Relaxed structures: amorphous In35Zn33Ga32 oxide

A learned potential made each cell by melting and quenching, and DFT then relaxed it at 0 K.

A cell of the glass, with its volume free (Ga13In15O56Zn14), relaxed in r2SCAN+rVV10:
98
Lattice="10.7003 0 0 0 10.7003 0 0 0 10.7003" pbc="T T T"
Zn 0.089 2.961 0.106
O 5.57 7.444 0.249
O 0.033 0.852 0.545
O 8.42 9.188 0.531
O 8.563 6.219 0.936
In 2.457 8.488 0.936
O 7.943 1.324 1.026
O 3.398 4.552 0.965
O 0.48 7.561 1.136
Zn 1.761 5.762 1.253
Ga 9.135 10.669 1.268
O 0.357 4.359 1.445
O 6.855 4.415 1.511
O 5.113 2.002 1.68
Zn 5.037 7.489 2.066
O 5.132 9.494 2.141
Ga 3.832 3.323 2.23
O 2.544 2.014 2.334
In 7.076 2.608 2.383
O 3.079 7.024 2.381
O 2.183 9.883 2.418
In 3.91 0.396 2.538
Ga 7.819 5.757 2.544
In 0.909 0.789 2.726
In 10.339 8.173 2.856
O 9.912 10.184 2.864
Ga 10.498 4.056 3.151
O 6.327 6.66 3.359
O 10.431 2.262 3.545
O 8.597 4.229 3.57
O 9.028 6.856 3.707
O 4.364 3.749 3.949
Zn 5.526 9.583 4.092
Zn 2.765 7.53 4.243
O 7.39 9.745 4.218
O 6.895 1.963 4.275
O 0.895 5.041 4.265
O 4.408 0.738 4.619
O 0.795 8.05 4.607
O 1.5 0.377 4.922
In 5.378 5.578 4.865
In 7.77 7.915 4.994
O 4.021 8.805 4.977
Ga 5.249 2.37 5.247
Zn 2.562 4.136 5.169
Zn 0.28 1.994 5.401
Ga 8.277 3.803 5.419
O 3.415 5.948 5.359
In 7.827 0.604 5.592
Ga 0.513 9.636 5.633
In 0 6.299 5.693
O 6.465 4.054 5.768
Ga 3.216 10.289 5.754
O 9.113 2.291 6.146
O 9.607 10.288 6.129
O 6.574 6.785 6.241
O 1.423 3.139 6.378
O 9.157 5.063 6.445
O 4.102 3.162 6.576
O 9.205 7.654 6.581
O 1.862 9.33 6.802
O 6.337 1.694 6.895
O 6.744 9.726 6.928
Zn 3.309 5.995 7.271
O 3.857 0.29 7.369
O 1.348 6.406 7.381
Ga 8.201 6.294 7.638
Zn 5.88 8.036 7.586
In 2.596 2.007 7.697
Ga 5.643 0.243 7.829
In 5.728 3.674 7.879
In 8.832 9.386 7.909
Zn 9.811 2.113 8.001
O 4.106 7.643 8.086
O 0.781 1.174 8.357
O 6.943 5.23 8.525
In 2.046 8.239 8.522
O 8.716 0.596 8.712
O 4.09 4.921 8.747
Zn 0.488 5.243 8.651
O 7.596 7.937 8.818
O 9.508 5.98 9.078
O 10.602 9.01 9.137
O 1.312 3.807 9.49
O 3.546 2.212 9.561
O 6.052 0.067 9.657
O 6.403 2.839 9.723
O 9.133 3.056 9.73
Ga 0.731 10.658 9.713
Zn 4.423 6.579 9.792
Ga 7.774 1.614 9.866
Ga 3.077 3.936 9.968
O 2.351 9.796 10.006
O 2.43 6.857 10.202
In 7.852 4.722 10.311
In 9.531 7.59 10.421
Zn 5.044 1.534 10.486
Zn 6.595 8.975 10.481

A cell of the glass, with its volume free (Ga13In15O56Zn14), relaxed in r2SCAN+rVV10:
98
Lattice="10.7982 0 0 0 10.7982 0 0 0 10.7982" pbc="T T T"
O 0.827 0.145 0.1
O 0.157 2.699 0.051
In 2.477 9.571 0.113
O 4.404 8.999 0.396
O 8.336 4.172 0.629
O 8.261 7.502 0.704
Ga 6.99 2.755 0.952
Zn 10.209 7.284 1.075
O 5.659 1.253 1.337
In 7.27 5.814 1.431
O 5.305 6.677 1.446
O 1.084 8.543 1.445
Ga 10.095 2.243 1.628
Ga 3.853 1.39 1.739
O 8.359 1.591 1.669
In 7.234 10.582 1.723
O 6.08 4.105 1.824
O 2.361 5.662 1.865
O 3.285 3.088 2.064
Zn 4.762 8.427 2.243
In 4.297 4.938 2.265
O 10.563 3.873 2.379
Zn 1.006 10.339 2.371
O 2.948 0.044 2.612
Zn 1.62 3.891 2.707
O 0.162 1.196 2.896
O 10.313 6.79 3.031
In 1.592 7.284 3.046
O 5.803 9.817 3.035
O 8.461 9.705 3.304
O 7.724 6.331 3.444
In 9.36 4.833 3.656
O 3.493 8.265 3.764
O 7.65 3.746 4.113
O 0.357 9.624 4.194
In 9.615 0.402 4.321
In 8.856 7.881 4.323
Zn 3.628 10.224 4.343
O 4.631 5.594 4.367
O 1.984 3.496 4.552
Ga 6.702 10.025 4.636
Zn 6.559 5.366 4.707
Zn 1.423 1.722 4.787
O 2.015 6.263 4.82
O 7.651 0.796 4.971
Ga 7.149 2.531 5.338
O 5.3 2.59 5.342
Ga 3.573 7.137 5.274
In 3.746 3.942 5.39
O 10.475 1.79 5.607
O 9.969 4.842 5.593
O 7.21 8.555 5.649
O 2.829 0.71 5.672
O 5.152 10.276 5.704
Zn 0.504 6.1 5.932
Ga 0.531 9.042 5.924
O 10.095 7.694 5.994
O 2.287 8.594 6.389
Zn 4.674 1.217 6.547
O 7.189 5.506 6.477
Ga 8.791 4.556 6.948
O 7.955 2.874 6.978
O 4.266 7.192 7.004
O 0.279 10.401 7.118
In 5.7 8.744 7.156
O 3.292 4.401 7.31
Ga 10.617 1.745 7.434
In 2.521 10.568 7.543
O 1.056 6.292 7.801
O 10.522 3.6 8.023
Zn 1.518 4.296 8.009
Ga 2.489 7.506 8.034
O 4.624 2.026 8.304
Zn 6.696 5.737 8.268
O 1.517 1.484 8.36
O 4.531 10.067 8.371
Zn 7.835 1.986 8.64
O 8.737 5.496 8.616
O 9.42 1.023 8.665
Zn 10.219 6.865 8.708
Ga 4.202 3.759 8.831
O 6.479 7.71 8.934
O 1.808 9.111 8.978
O 9.455 8.539 9.213
In 10.615 10.213 9.203
O 5.356 5.091 9.474
O 2.943 6.805 9.703
O 2.525 3.739 9.83
In 5.287 0.608 9.873
O 6.651 2.265 9.989
In 9.817 4.253 10.007
Ga 7.809 8.507 10.01
Ga 1.719 1.91 10.171
In 4.856 7.12 10.22
O 0.068 6.014 10.521
O 7.102 10.133 10.492
O 3.305 0.969 10.737
Zn 1.943 5.477 10.725

A cell of the glass, with its volume free (Ga13In15O56Zn14), relaxed in r2SCAN+rVV10:
98
Lattice="10.777 0 0 0 10.777 0 0 0 10.777" pbc="T T T"
In 2.065 0.487 0.087
O 9.159 6.91 0.324
O 1.018 4.576 0.503
O 1.13 7.294 0.542
O 9.235 9.585 0.528
O 9.018 4.207 0.833
O 3.291 9.752 0.782
O 6.516 5.514 0.921
O 3.667 5.235 1.042
Zn 3.468 3.261 1.341
O 5.912 8.446 1.333
O 0.614 1.1 1.479
O 5.354 2.626 1.465
In 10.404 5.64 1.493
In 7.937 8.065 1.605
Zn 2.048 8.59 1.746
O 8.222 1.038 1.767
Ga 8.922 2.751 1.887
Zn 9.925 10.597 2.188
Ga 4.919 8.836 2.84
In 6.293 1.398 2.914
Ga 1.131 2.187 2.92
In 6.633 4.961 2.902
Zn 3.382 5.827 2.874
O 2.496 3.464 2.998
O 3.384 7.809 2.978
O 0.796 9.326 3.032
O 10.314 3.135 3.143
O 4.896 10.633 3.11
O 7.697 6.674 3.25
O 8.883 9.003 3.223
O 7.603 3.166 3.288
O 10.678 6.271 3.414
Ga 10.401 8.041 3.724
O 4.901 5.127 3.913
O 1.86 1.098 4.219
O 9.996 0.521 4.291
Zn 3.656 0.506 4.445
O 4.864 2.137 4.575
O 5.451 8.345 4.605
O 7.258 0.669 4.669
O 2.436 5.836 4.667
In 8.852 2.222 4.804
Ga 0.888 10.385 4.807
In 3.6 3.843 4.935
In 0.576 4.914 4.958
Zn 7.159 7.323 5.003
Zn 8.705 9.992 4.968
In 3.409 7.66 5.265
O 10.602 8.789 5.424
O 2.79 9.713 5.438
Zn 6.102 9.959 5.467
O 9.853 3.696 5.836
O 1.795 3.483 5.961
Ga 5.892 2.144 6.135
O 7.341 5.725 6.106
O 7.661 8.891 6.208
O 10.372 6.15 6.435
O 7.584 2.671 6.57
O 0.612 0.277 6.662
Ga 8.917 5.041 6.721
O 5.49 0.451 6.76
O 4.302 6.598 6.809
Ga 1.182 2.063 6.938
O 4.823 3.599 6.867
Ga 0.019 7.813 7.009
O 1.834 7.93 7.312
In 5.826 5.414 7.471
In 2.429 10.038 7.583
O 2.765 1.428 7.675
Zn 2.904 6.525 8.094
Zn 7.966 9.173 8.11
In 8.701 2.421 8.344
O 9.814 8.471 8.423
Zn 10.455 10.615 8.396
Ga 5.483 0.022 8.514
O 8.662 0.322 8.455
O 0.071 2.4 8.459
O 8.691 4.534 8.479
O 4.162 9.514 8.534
In 3.66 3.011 8.661
O 2.373 4.855 8.98
O 6.398 6.463 9.204
O 1.172 10.071 9.43
O 4.991 1.458 9.484
O 6.647 9.745 9.546
O 5.265 4.092 9.599
Zn 0.921 3.452 9.787
O 3.759 6.959 9.955
O 7.72 2.198 10.179
In 7.994 5.432 10.188
Zn 10.488 8.387 10.32
In 4.752 8.781 10.376
Zn 8.108 0.212 10.518
O 2.608 2.451 10.514
Ga 5.99 2.596 10.527
Ga 5.095 5.718 10.552
Ga 2.256 5.865 10.689
